Relaxed surfaces of ZnV4Ge3 (I4/mcm)

Miller indices refer to the conventional cell with roughly a = 9.6 Å, c = 4.8 Å. A slab's termination, or an adsorbate's site, needn't be the most stable one. Unless it was free, the lattice is the bulk crystal's, which may come from another functional.

A (101) slab (12 Ge, 16 V and 4 Zn atoms, net moment 2.4 μB), relaxed in RPBE with the first 14 atoms held:
32
Lattice="7.3223 0 0 0.8093 7.2774 0 0 0 22.6167" pbc="T T F"
Ge 0.576 4.841 9.87
V 2.598 3.314 10.114
Ge 1.214 1.086 10.219
Zn 5.28 4.725 10.219
V 6.979 7.235 10.324
Ge 4.875 2.136 10.568
V 2.598 5.918 10.979
V 7.153 2.808 11.637
Ge 4.875 6.59 12.049
V 2.772 1.491 12.292
Ge 0.405 0.362 12.398
Zn 4.47 4.001 12.398
V 7.153 5.412 12.503
Ge 1.852 3.885 12.747
V 1.42 4.129 7.603
Ge 2.037 1.708 7.716
Zn 6.233 5.193 7.67
Ge 5.591 0.635 7.819
V 4.271 2.866 8.165
Ge 3.522 5.373 8.258
V 1.308 6.841 8.336
V 7.008 2.608 8.826
V 3.51 0.255 9.45
V 5.431 1.194 13.167
V 2.743 6.118 13.791
V 1.12 1.885 14.281
Ge 6.228 3.353 14.359
V 5.479 5.86 14.452
Ge 3.35 0.813 14.798
Zn 3.517 3.533 14.947
Ge 7.713 7.019 14.901
V 1.008 4.597 15.013

A (101) slab with H added as an adsorbate (12 Ge, 1 H, 16 V and 4 Zn atoms, net moment 2.1 μB), relaxed in RPBE with the first 17 atoms held:
33
Lattice="7.3223 0 0 0.8093 7.2774 0 0 0 22.6167" pbc="T T F"
V 1.42 4.129 6.353
Zn 6.233 5.193 6.42
Ge 2.037 1.708 6.466
Ge 5.591 0.635 6.569
V 4.271 2.866 6.915
Ge 3.522 5.373 7.008
V 1.308 6.841 7.086
V 7.008 2.608 7.576
V 3.51 0.255 8.2
Ge 0.576 4.841 8.62
V 2.598 3.314 8.864
Ge 1.214 1.086 8.969
Zn 5.28 4.725 8.969
V 6.979 7.235 9.074
Ge 4.875 2.136 9.318
V 2.598 5.918 9.729
V 7.153 2.808 10.387
Ge 4.872 6.582 10.74
V 2.747 1.488 10.956
Ge 0.376 0.341 11.208
Zn 4.562 3.93 11.255
V 7.172 5.454 11.338
Ge 1.967 3.902 11.381
V 5.414 1.168 11.906
V 2.752 6.127 12.531
V 1.126 1.936 13.069
Ge 6.108 3.275 13.191
V 5.495 5.863 13.194
Ge 3.351 0.83 13.481
V 0.883 4.519 13.573
Zn 3.49 3.709 13.737
Ge 7.753 6.999 13.702
H 1.231 3.021 14.509

A (101) slab with N added as an adsorbate (12 Ge, 1 N, 16 V and 4 Zn atoms, net moment 1.7 μB), relaxed in RPBE with the first 17 atoms held:
33
Lattice="7.3223 0 0 0.8093 7.2774 0 0 0 22.6167" pbc="T T F"
V 1.42 4.129 6.353
Zn 6.233 5.193 6.42
Ge 2.037 1.708 6.466
Ge 5.591 0.635 6.569
V 4.271 2.866 6.915
Ge 3.522 5.373 7.008
V 1.308 6.841 7.086
V 7.008 2.608 7.576
V 3.51 0.255 8.2
Ge 0.576 4.841 8.62
V 2.598 3.314 8.864
Ge 1.214 1.086 8.969
Zn 5.28 4.725 8.969
V 6.979 7.235 9.074
Ge 4.875 2.136 9.318
V 2.598 5.918 9.729
V 7.153 2.808 10.387
Ge 4.9 6.582 10.811
V 2.738 1.476 11
Ge 0.33 0.342 11.197
Zn 4.61 3.894 11.233
V 7.169 5.421 11.242
Ge 1.944 3.903 11.395
V 5.418 1.22 11.997
V 2.744 6.147 12.466
V 1.191 1.899 12.989
Ge 6.493 3.452 13.094
V 5.143 5.677 13.418
Ge 3.327 0.743 13.591
Zn 3.849 3.089 13.631
Ge 7.649 6.886 13.632
V 1.561 4.621 13.844
N 3.376 5.03 14.06

A (101) slab with N added as an adsorbate (12 Ge, 1 N, 16 V and 4 Zn atoms, net moment 2.3 μB), relaxed in RPBE with the first 17 atoms held:
33
Lattice="7.3223 0 0 0.8093 7.2774 0 0 0 22.6167" pbc="T T F"
V 1.42 4.129 6.353
Zn 6.233 5.193 6.42
Ge 2.037 1.708 6.466
Ge 5.591 0.635 6.569
V 4.271 2.866 6.915
Ge 3.522 5.373 7.008
V 1.308 6.841 7.086
V 7.008 2.608 7.576
V 3.51 0.255 8.2
Ge 0.576 4.841 8.62
V 2.598 3.314 8.864
Ge 1.214 1.086 8.969
Zn 5.28 4.725 8.969
V 6.979 7.235 9.074
Ge 4.875 2.136 9.318
V 2.598 5.918 9.729
V 7.153 2.808 10.387
Ge 4.884 6.586 10.746
V 2.751 1.509 10.973
Ge 0.417 0.343 11.214
Zn 4.502 3.918 11.28
V 7.162 5.47 11.276
Ge 1.918 3.903 11.424
V 5.478 1.204 11.876
V 2.792 6.109 12.495
Ge 6.251 3.304 13.088
V 1.205 1.855 13.203
V 5.594 5.802 13.179
Ge 3.482 0.718 13.351
Ge 7.826 6.983 13.681
V 1.037 4.473 13.783
Zn 3.677 3.975 13.92
N 1.837 3.027 14.497

A (101) slab (12 Ge, 16 V and 4 Zn atoms, net moment 2.2 μB), relaxed in RPBE with the first 17 atoms held:
32
Lattice="7.3223 0 0 0.8093 7.2774 0 0 0 22.6167" pbc="T T F"
V 1.42 4.129 6.353
Zn 6.233 5.193 6.42
Ge 2.037 1.708 6.466
Ge 5.591 0.635 6.569
V 4.271 2.866 6.915
Ge 3.522 5.373 7.008
V 1.308 6.841 7.086
V 7.008 2.608 7.576
V 3.51 0.255 8.2
Ge 0.576 4.841 8.62
V 2.598 3.314 8.864
Ge 1.214 1.086 8.969
Zn 5.28 4.725 8.969
V 6.979 7.235 9.074
Ge 4.875 2.136 9.318
V 2.598 5.918 9.729
V 7.153 2.808 10.387
Ge 4.878 6.583 10.747
V 2.728 1.491 10.962
Ge 0.366 0.324 11.192
Zn 4.599 3.929 11.303
Ge 1.988 3.916 11.363
V 7.174 5.438 11.38
V 5.417 1.17 11.924
V 2.764 6.136 12.524
V 1.116 1.943 12.958
Ge 6.172 3.3 13.239
V 5.477 5.892 13.217
Ge 3.323 0.863 13.5
V 0.939 4.609 13.564
Ge 7.737 7.043 13.697
Zn 3.433 3.606 13.759
